Relaxed structures: Pbcn Rh2O3(100) on Fd-3m Si(100)

1 cell of Rh2O3(100) on 2 of Si(100), with [001] along [001]; the film is strained by +4.9% and +0.9% in the plane and −1.8% along its normal. The learned potential PET-MAD placed the film on the substrate, for up to three pairs of terminations. DFT then relaxed up to 6 Å on each side of the interface, with the rest of the substrate held and the rest of the film rigid, and the same atoms of each slab alone.

The interface (4 H, 42 O, 28 Rh and 34 Si atoms), relaxed in r2SCAN+rVV10:
108
Lattice="3.8403 3.8403 0 -3.8403 3.8403 0 0 0 61.44" pbc="T T F"
H -1.918 5.5 6.815
H 1.923 5.5 6.815
H -1.926 3.691 7.965
H 1.915 3.691 7.965
Si -1.921 2.223 8.188
Si 1.92 2.223 8.188
Si -0.001 1.895 9.479
Si -0.001 5.736 9.479
Si 0 3.818 10.836
Si 0 7.658 10.836
Si -1.921 3.842 12.192
Si 1.92 3.842 12.192
Si -1.92 1.92 13.546
Si 1.92 1.92 13.546
Si 0 1.92 14.904
Si 0 5.76 14.904
Si 0 0 16.262
Si 0 3.84 16.262
Si -1.92 3.84 17.62
Si 1.92 3.84 17.62
Si -1.92 1.92 18.977
Si 1.92 1.92 18.977
Si 0 1.92 20.335
Si 0 5.76 20.335
Si 0 0 21.693
Si 0 3.84 21.693
Si -1.92 3.84 23.051
Si 1.92 3.84 23.051
Si -1.92 1.92 24.409
Si 1.92 1.92 24.409
Si -0.004 1.912 25.768
Si 0 5.782 25.768
Si 0.071 3.85 27.083
Si 3.771 3.852 27.163
Si -1.887 3.902 28.332
Si 1.856 3.879 28.652
Si 1.751 1.844 29.82
Si -1.772 2.117 29.789
Rh -0.116 0.751 30.523
O -1.08 5.493 31.11
O -2.454 2.797 31.158
Rh -0.488 3.485 31.604
O 1.315 3.905 32.215
O -0.14 1.662 32.274
Rh 1.826 2.04 32.986
Rh 1.57 5.704 33.019
O -1.311 3.987 33.344
O -0.175 6.628 33.344
O 0.632 1.996 34.702
O 1.706 4.649 34.73
Rh 3.65 3.849 35.032
Rh -0.201 3.883 35.046
O -2.066 3.595 35.796
O -0.49 5.868 35.814
Rh 1.497 5.58 36.549
Rh 1.497 1.752 36.553
O -0.45 0.938 36.862
O 0.693 3.648 36.86
O -2.368 2.858 38.282
O -1.226 5.568 38.283
Rh -0.424 3.67 38.591
Rh 3.416 3.659 38.594
O -0.141 1.678 39.348
O 1.426 3.947 39.352
Rh 1.708 1.953 40.109
Rh 1.71 5.804 40.107
O -1.329 3.897 40.419
O -0.184 6.606 40.418
O 0.594 1.978 41.839
O 1.733 4.685 41.838
Rh -0.213 3.874 42.149
Rh 3.631 3.884 42.149
O -2.063 3.6 42.91
O -0.496 5.87 42.904
Rh 1.497 1.752 43.665
Rh 1.497 5.58 43.661
O -0.45 0.938 43.975
O 0.693 3.648 43.973
O -2.368 2.858 45.395
O -1.226 5.568 45.396
Rh -0.424 3.67 45.703
Rh 3.416 3.659 45.707
O -0.141 1.678 46.46
O 1.426 3.947 46.464
Rh 1.708 1.953 47.221
Rh 1.71 5.804 47.219
O -1.329 3.897 47.531
O -0.184 6.606 47.531
O 0.594 1.978 48.951
O 1.733 4.685 48.95
Rh -0.213 3.874 49.261
Rh 3.631 3.884 49.262
O -2.069 3.599 50.017
O -0.492 5.864 50.014
Rh 1.483 1.751 50.768
Rh 1.501 5.571 50.765
O -0.446 0.961 51.096
O 0.709 3.643 51.093
O -2.377 2.846 52.488
O -1.244 5.549 52.486
Rh -0.399 3.648 52.851
Rh 3.4 3.692 52.854
O -0.124 1.688 53.676
O 1.436 3.972 53.672
Rh 1.817 1.92 54.281
Rh 1.669 5.908 54.284
O -1.389 3.888 54.609
O -0.205 6.541 54.611

The strained slab of Pbcn Rh2O3(100) alone (42 O and 28 Rh atoms), relaxed in r2SCAN+rVV10:
70
Lattice="3.8403 3.8403 0 -3.8403 3.8403 0 0 0 38.4" pbc="T T F"
O -2.373 2.969 7.514
O -1.191 5.626 7.515
Rh 3.434 3.596 7.845
Rh -0.563 3.753 7.846
O -0.183 1.7 8.463
O 1.381 3.977 8.464
Rh 1.654 2.029 9.27
Rh 1.709 5.815 9.269
O -1.341 3.955 9.635
O -0.205 6.66 9.635
O 0.542 2.035 11.02
O 1.715 4.7 11.017
Rh -0.225 3.923 11.34
Rh 3.606 3.936 11.341
O -2.083 3.647 12.093
O -0.512 5.918 12.09
Rh 1.472 1.797 12.846
Rh 1.472 5.625 12.842
O -0.474 0.983 13.155
O 0.668 3.693 13.153
O -2.393 2.902 14.575
O -1.251 5.613 14.576
Rh -0.449 3.715 14.884
Rh 3.391 3.704 14.887
O -0.166 1.722 15.641
O 1.401 3.992 15.645
Rh 1.684 1.998 16.402
Rh 1.685 5.849 16.4
O -1.354 3.941 16.712
O -0.209 6.651 16.711
O 0.569 2.023 18.132
O 1.708 4.73 18.131
Rh -0.238 3.919 18.442
Rh 3.606 3.929 18.442
O -2.088 3.644 19.203
O -0.521 5.914 19.197
Rh 1.472 1.797 19.958
Rh 1.472 5.625 19.955
O -0.474 0.983 20.268
O 0.668 3.693 20.266
O -2.393 2.902 21.688
O -1.251 5.613 21.689
Rh -0.449 3.715 21.997
Rh 3.391 3.704 22
O -0.166 1.722 22.753
O 1.401 3.992 22.757
Rh 1.684 1.998 23.514
Rh 1.685 5.849 23.512
O -1.354 3.941 23.825
O -0.209 6.651 23.824
O 0.569 2.023 25.244
O 1.708 4.73 25.243
Rh -0.238 3.919 25.554
Rh 3.606 3.929 25.555
O -2.094 3.644 26.31
O -0.517 5.909 26.307
Rh 1.458 1.796 27.061
Rh 1.476 5.616 27.058
O -0.47 1.006 27.389
O 0.684 3.688 27.386
O -2.402 2.891 28.781
O -1.269 5.594 28.779
Rh -0.423 3.693 29.145
Rh 3.375 3.737 29.147
O -0.149 1.732 29.969
O 1.412 4.017 29.965
Rh 1.792 1.965 30.574
Rh 1.644 5.952 30.578
O -1.413 3.933 30.902
O -0.23 6.585 30.904
